Relaxed crystal structures

La5BiTe4 (I4/mmm), relaxed in r2SCAN+rVV10:
{"group": "I4/mmm", "cell": {"a": 4.597, "c": 32.528}, "sites": [["La", "2a", 0, 0, 0], ["La", "4e", 0, 0, 0.2008], ["La", "4e", 0, 0, 0.3998], ["Bi", "2b", 0, 0, 0.5], ["Te", "4e", 0, 0, 0.1005], ["Te", "4e", 0, 0, 0.3001]]}

La2Bi3Te (P4mm), relaxed in r2SCAN+rVV10:
{"group": "P4mm", "cell": {"a": 4.567, "c": 9.417}, "sites": [["La", "1a", 0, 0, 0.284], ["Te", "1a", 0, 0, 0.6327], ["La", "1b", 0.5, 0.5, 0.7099], ["Bi", "1b", 0.5, 0.5, 0.3514], ["Bi", "2c", 0.5, 0, -0.0032]]}

La2BiTe3 (P-4m2), relaxed in r2SCAN+rVV10:
{"group": "P-4m2", "cell": {"a": 4.512, "c": 9.498}, "sites": [["La", "2g", 0, 0.5, 0.2802], ["Te", "2g", 0, 0.5, 0.6309], ["Bi", "1a", 0, 0, 0], ["Te", "1b", 0.5, 0.5, 0]]}

La2BiTe3 (Pccm), relaxed in r2SCAN+rVV10:
{"group": "Pccm", "cell": {"a": 6.361, "b": 9.501, "c": 6.408}, "sites": [["La", "4q", 0.2518, 0.2802, 0], ["Te", "4q", 0.2497, 0.6307, 0], ["Bi", "2e", 0, 0, 0.25], ["Te", "2f", 0.5, 0, 0.25]]}

LaBi2 (I4/mmm), relaxed in r2SCAN+rVV10:
{"group": "I4/mmm", "cell": {"a": 4.784, "c": 9.728}, "sites": [["La", "2a", 0, 0, 0], ["Bi", "4d", 0, 0.5, 0.25]]}
